Relaxed structures: Fm-3m AgCl(100) on Pnma SrSnO3(010)

2 cells of AgCl(100) on 1 of SrSnO3(010), with [010] along [001]; the film is strained by +3.9% and +3.9% in the plane and −3.5% along its normal. The learned potential PET-MAD placed the film on the substrate, for up to three pairs of terminations. DFT then relaxed up to 6 Å on each side of the interface, with the rest of the substrate held and the rest of the film rigid, and the same atoms of each slab alone.

The interface (16 Ag, 16 Cl, 30 O, 10 Sn and 10 Sr atoms), relaxed in r2SCAN+rVV10:
82
Lattice="5.7181 0 0 0 5.7189 0 0 0 53.76" pbc="T T F"
O 0.296 0.087 7.222
O 2.564 2.946 7.223
Sr 0.093 2.667 7.397
Sr 2.773 5.524 7.397
O 4.036 1.17 9.022
O 4.541 4.031 9.018
Sn 2.87 2.846 9.236
Sn 5.71 5.705 9.234
O 1.186 1.665 9.514
O 1.673 4.523 9.513
Sr 2.837 0.162 11.292
O 3.232 2.777 11.264
Sr 0.024 3.024 11.292
O 5.347 5.635 11.264
O 1.242 1.615 13.004
O 1.617 4.475 13.004
Sn 0 0 13.286
Sn 2.859 2.859 13.286
O 4.101 1.244 13.568
O 4.476 4.103 13.568
O 0.38 0.071 15.306
Sr 5.689 2.712 15.306
O 2.479 2.93 15.306
Sr 2.888 5.571 15.306
O 4.101 1.244 17.044
O 4.476 4.103 17.044
Sn 0 0 17.326
Sn 2.859 2.859 17.326
O 1.242 1.615 17.609
O 1.617 4.475 17.609
Sr 2.83 0.148 19.347
O 3.24 2.789 19.347
Sr 0.029 3.007 19.347
O 5.338 5.648 19.347
O 1.25 1.609 21.072
O 1.608 4.468 21.071
Sn 0.002 0.002 21.358
Sn 2.856 2.861 21.358
O 4.112 1.257 21.652
O 4.464 4.117 21.652
O 0.4 0.074 23.375
Sr 5.671 2.707 23.389
O 2.456 2.934 23.375
Sr 2.903 5.566 23.389
O 4.119 1.277 25.074
O 4.455 4.136 25.074
Sn 2.847 2.857 25.369
Sn 0.008 5.716 25.369
O 1.141 1.72 25.671
O 1.713 4.579 25.671
Ag 0.181 2.82 27.496
Ag 2.669 5.678 27.499
Cl 3.177 2.689 27.909
Cl 5.393 5.548 27.909
Cl 0.05 2.812 30.383
Cl 2.771 5.672 30.38
Ag 5.659 0.005 30.49
Ag 2.86 2.864 30.486
Cl 2.846 2.777 33.075
Ag 5.705 2.777 33.075
Ag 2.846 5.636 33.075
Cl 5.705 5.636 33.075
Ag 2.846 2.777 35.731
Cl 5.705 2.777 35.731
Cl 2.846 5.636 35.731
Ag 5.705 5.636 35.731
Cl 2.846 2.777 38.386
Ag 5.705 2.777 38.386
Ag 2.846 5.636 38.386
Cl 5.705 5.636 38.386
Ag 2.846 2.777 41.041
Cl 5.705 2.777 41.041
Cl 2.846 5.636 41.041
Ag 5.705 5.636 41.041
Cl 2.863 2.782 43.663
Cl 0.004 5.642 43.663
Ag 0.008 2.783 43.775
Ag 2.867 5.643 43.775
Ag 2.876 2.798 46.291
Ag 0.017 5.657 46.291
Cl 0.01 2.796 46.477
Cl 2.869 5.656 46.477

The strained slab of Fm-3m AgCl(100) alone (16 Ag and 16 Cl atoms), relaxed in r2SCAN+rVV10:
32
Lattice="5.7181 0 0 0 5.7189 0 0 0 32" pbc="T T F"
Cl 5.248 0.372 6.623
Cl 2.389 3.227 6.631
Ag 2.132 0.623 7.022
Ag 4.989 3.498 7.033
Ag 5.717 5.611 9.25
Ag 2.853 2.751 9.254
Cl 0.015 2.73 9.408
Cl 2.877 5.593 9.407
Cl 2.831 2.751 12.006
Ag 5.69 2.751 12.006
Ag 2.831 5.61 12.006
Cl 5.69 5.61 12.006
Ag 2.831 2.751 14.661
Cl 5.69 2.751 14.661
Cl 2.831 5.61 14.661
Ag 5.69 5.61 14.661
Cl 2.831 2.751 17.316
Ag 5.69 2.751 17.316
Ag 2.831 5.61 17.316
Cl 5.69 5.61 17.316
Ag 2.831 2.751 19.972
Cl 5.69 2.751 19.972
Cl 2.831 5.61 19.972
Ag 5.69 5.61 19.972
Cl 2.847 2.756 22.593
Cl 5.706 5.616 22.593
Ag 5.711 2.757 22.706
Ag 2.852 5.617 22.706
Ag 2.861 2.772 25.221
Ag 0.002 5.631 25.221
Cl 5.713 2.77 25.408
Cl 2.854 5.63 25.408

The interface (16 Ag, 16 Cl, 30 O, 10 Sn and 10 Sr atoms), relaxed in r2SCAN+rVV10:
82
Lattice="5.7181 0 0 0 5.7189 0 0 0 53.76" pbc="T T F"
O 1.213 1.623 7.074
O 1.645 4.479 7.088
Sn 2.814 2.834 7.326
Sn 0.049 5.696 7.329
O 4.166 1.301 7.528
O 4.414 4.16 7.528
O 0.363 0.06 9.325
Sr 5.685 2.729 9.251
O 2.499 2.912 9.323
Sr 2.895 5.586 9.251
O 4.093 1.233 11.045
O 4.484 4.094 11.041
Sn 5.715 0 11.336
Sn 2.863 2.859 11.337
O 1.242 1.615 11.612
O 1.617 4.475 11.612
Sr 2.83 0.148 13.35
O 3.24 2.789 13.35
Sr 0.029 3.007 13.35
O 5.338 5.648 13.35
O 1.242 1.615 15.088
O 1.617 4.475 15.088
Sn 0 0 15.37
Sn 2.859 2.859 15.37
O 4.101 1.244 15.653
O 4.476 4.103 15.653
O 0.38 0.071 17.391
Sr 5.689 2.712 17.391
O 2.479 2.93 17.391
Sr 2.888 5.571 17.391
O 4.101 1.244 19.129
O 4.476 4.103 19.129
Sn 0 0 19.411
Sn 2.859 2.859 19.411
O 1.242 1.615 19.693
O 1.617 4.475 19.693
Sr 2.835 0.15 21.415
O 3.229 2.785 21.426
Sr 0.024 3.01 21.415
O 5.348 5.645 21.425
O 1.233 1.621 23.176
O 1.626 4.48 23.176
Sn 2.868 2.852 23.457
Sn 5.708 5.711 23.457
O 4.079 1.218 23.672
O 4.497 4.077 23.672
Sr 0.067 2.703 25.304
Sr 2.791 5.562 25.304
O 0.297 0.084 25.478
O 2.562 2.944 25.478
Ag 2.806 2.83 27.802
Ag 0.047 5.689 27.801
Cl 2.942 0.02 28.123
Cl 5.635 2.88 28.123
Cl 2.82 2.841 30.584
Cl 0.016 5.7 30.584
Ag 5.664 2.812 30.716
Ag 2.845 5.671 30.714
Ag 0.037 0.012 33.295
Cl 2.896 0.012 33.295
Cl 0.037 2.871 33.295
Ag 2.896 2.871 33.295
Cl 0.037 0.012 35.95
Ag 2.896 0.012 35.95
Ag 0.037 2.871 35.95
Cl 2.896 2.871 35.95
Ag 0.037 0.012 38.605
Cl 2.896 0.012 38.605
Cl 0.037 2.871 38.605
Ag 2.896 2.871 38.605
Cl 0.037 0.012 41.261
Ag 2.896 0.012 41.261
Ag 0.037 2.871 41.261
Cl 2.896 2.871 41.261
Cl 2.912 0.017 43.882
Cl 0.053 2.877 43.882
Ag 0.058 0.018 43.995
Ag 2.917 2.877 43.995
Ag 2.926 0.033 46.51
Ag 0.067 2.892 46.51
Cl 0.06 0.031 46.697
Cl 2.919 2.891 46.697
